Relaxed surfaces of NiGe4Cu11 (P21/m)

Miller indices refer to the conventional cell with roughly a = 10.6 Å, b = 4.2 Å, c = 9.1 Å, beta = 90.1°. A slab's termination, or an adsorbate's site, needn't be the most stable one. Unless it was free, the lattice is the bulk crystal's, which may come from another functional.

A (001) slab (44 Cu, 16 Ge and 4 Ni atoms), relaxed in r2SCAN with the first 32 atoms held:
64
Lattice="4.1605 0 0 0 10.3569 0 0 0 30.9262" pbc="T T F"
Cu 1.04 1.294 11.679
Ge 1.04 3.883 11.675
Cu 1.04 6.463 11.695
Ge 1.04 9.052 11.741
Cu 3.12 2.59 12.492
Cu 3.12 5.176 12.504
Cu 3.12 7.767 12.492
Cu 3.12 10.334 12.483
Cu 1.04 2.576 13.95
Cu 1.04 5.167 13.938
Cu 1.04 7.753 13.95
Cu 1.04 0.009 13.959
Ge 3.12 1.291 14.701
Cu 3.12 3.88 14.747
Ge 3.12 6.46 14.767
Cu 3.12 9.049 14.763
Cu 1.04 1.278 16.226
Ni 1.04 6.468 16.16
Ge 1.04 3.947 16.269
Ge 1.04 8.978 16.297
Cu 3.12 2.606 17.013
Cu 3.12 5.157 17.048
Cu 3.12 10.333 17.033
Cu 3.12 7.747 17.067
Cu 1.04 0.002 18.499
Cu 1.04 2.589 18.464
Cu 1.04 5.179 18.483
Cu 1.04 7.73 18.518
Ge 3.12 1.358 19.235
Ge 3.12 6.389 19.262
Cu 3.12 9.058 19.306
Ni 3.12 3.868 19.372
Ge 1.04 3.969 7.199
Ge 1.04 8.975 7.222
Cu 1.04 1.288 7.279
Ni 1.04 6.472 7.309
Cu 3.12 2.642 7.894
Cu 3.12 5.18 7.921
Cu 3.12 7.745 7.929
Cu 3.12 10.317 7.9
Cu 1.04 2.611 9.401
Cu 1.04 5.166 9.427
Cu 1.04 10.344 9.434
Cu 1.04 7.76 9.457
Ge 3.12 1.36 10.136
Ge 3.12 6.398 10.184
Cu 3.12 9.061 10.182
Ni 3.12 3.878 10.259
Cu 1.04 1.285 20.795
Ge 1.04 3.873 20.753
Cu 1.04 6.459 20.823
Ge 1.04 9.049 20.828
Cu 3.12 0.002 21.547
Cu 3.12 2.558 21.556
Cu 3.12 5.179 21.565
Cu 3.12 7.747 21.555
Cu 1.04 0.017 23.078
Cu 1.04 2.565 23.062
Cu 1.04 5.174 23.075
Cu 1.04 7.73 23.091
Cu 3.12 3.867 23.712
Cu 3.12 9.055 23.702
Ge 3.12 1.292 23.8
Ge 3.12 6.451 23.802

A (010) slab (66 Cu, 24 Ge and 6 Ni atoms), relaxed in r2SCAN:
96
Lattice="9.0896 0 0 0.008 10.3569 0 0 0 24.5412" pbc="T T F"
Ge 6.082 3.97 6.929
Ge 6.056 8.978 6.936
Ge 1.525 9.058 6.917
Ge 1.568 3.891 6.996
Cu 1.528 6.472 7.042
Cu 1.521 1.298 7.053
Cu 6.071 1.284 7.063
Cu 3.851 2.629 7.073
Cu 8.354 2.612 7.063
Cu 3.845 5.176 7.072
Cu 8.377 5.176 7.058
Cu 3.81 7.759 7.086
Cu 8.369 7.772 7.059
Cu 3.819 10.344 7.082
Cu 8.355 10.337 7.065
Ni 6.152 6.479 7.228
Ge 7.612 1.298 9.093
Ge 3.075 1.372 9.094
Cu 0.734 2.614 9.147
Cu 5.317 2.623 9.144
Cu 7.544 3.895 9.148
Cu 0.73 5.167 9.14
Ge 3.056 6.399 9.105
Cu 0.755 7.794 9.123
Cu 0.759 10.321 9.133
Cu 5.302 10.333 9.146
Ni 2.935 3.878 9.205
Cu 5.275 5.133 9.164
Ge 7.57 6.472 9.157
Cu 5.258 7.796 9.167
Cu 2.987 9.073 9.155
Cu 7.534 9.053 9.151
Cu 3.812 0.013 11.217
Cu 8.353 0.018 11.213
Cu 1.535 1.296 11.214
Cu 6.084 1.283 11.219
Cu 3.856 2.591 11.221
Cu 8.364 2.583 11.218
Ge 1.557 3.886 11.249
Cu 3.834 5.193 11.228
Cu 8.378 5.168 11.227
Cu 1.52 6.472 11.213
Ni 6.147 6.483 11.23
Cu 3.795 7.744 11.224
Cu 8.37 7.768 11.221
Ge 6.055 3.951 11.251
Ge 6.029 8.994 11.252
Ge 1.493 9.059 11.252
Ge 7.605 1.298 13.29
Ge 3.068 1.363 13.289
Cu 0.727 2.589 13.32
Cu 5.303 2.613 13.317
Ni 2.95 3.874 13.311
Cu 7.578 3.885 13.328
Cu 0.72 5.189 13.314
Cu 5.263 5.163 13.313
Ge 3.043 6.406 13.29
Ge 7.54 6.471 13.292
Cu 0.734 7.774 13.323
Cu 5.242 7.766 13.32
Cu 3.014 9.074 13.322
Cu 7.563 9.061 13.327
Cu 0.745 10.339 13.328
Cu 5.286 10.343 13.324
Ni 6.163 6.479 15.336
Cu 3.796 0.024 15.395
Cu 8.338 0.036 15.408
Cu 1.564 1.304 15.39
Cu 6.111 1.284 15.386
Cu 3.84 2.561 15.374
Cu 8.342 2.563 15.418
Ge 1.527 3.885 15.384
Ge 6.041 3.958 15.437
Cu 3.823 5.224 15.377
Cu 8.367 5.189 15.401
Cu 1.554 6.462 15.393
Cu 3.78 7.734 15.398
Cu 8.364 7.743 15.394
Ge 6.023 8.985 15.447
Ge 1.485 9.059 15.448
Ni 2.946 3.878 17.313
Cu 0.742 0.02 17.476
Cu 5.279 0.013 17.459
Cu 0.729 2.585 17.482
Cu 5.288 2.598 17.455
Cu 7.569 3.885 17.5
Cu 0.72 5.181 17.484
Cu 5.252 5.181 17.469
Ge 7.529 6.466 17.545
Cu 0.743 7.745 17.478
Cu 5.246 7.728 17.468
Cu 3.026 9.073 17.478
Cu 7.577 9.059 17.488
Ge 7.572 1.299 17.624
Ge 3.042 1.379 17.605
Ge 3.015 6.387 17.612
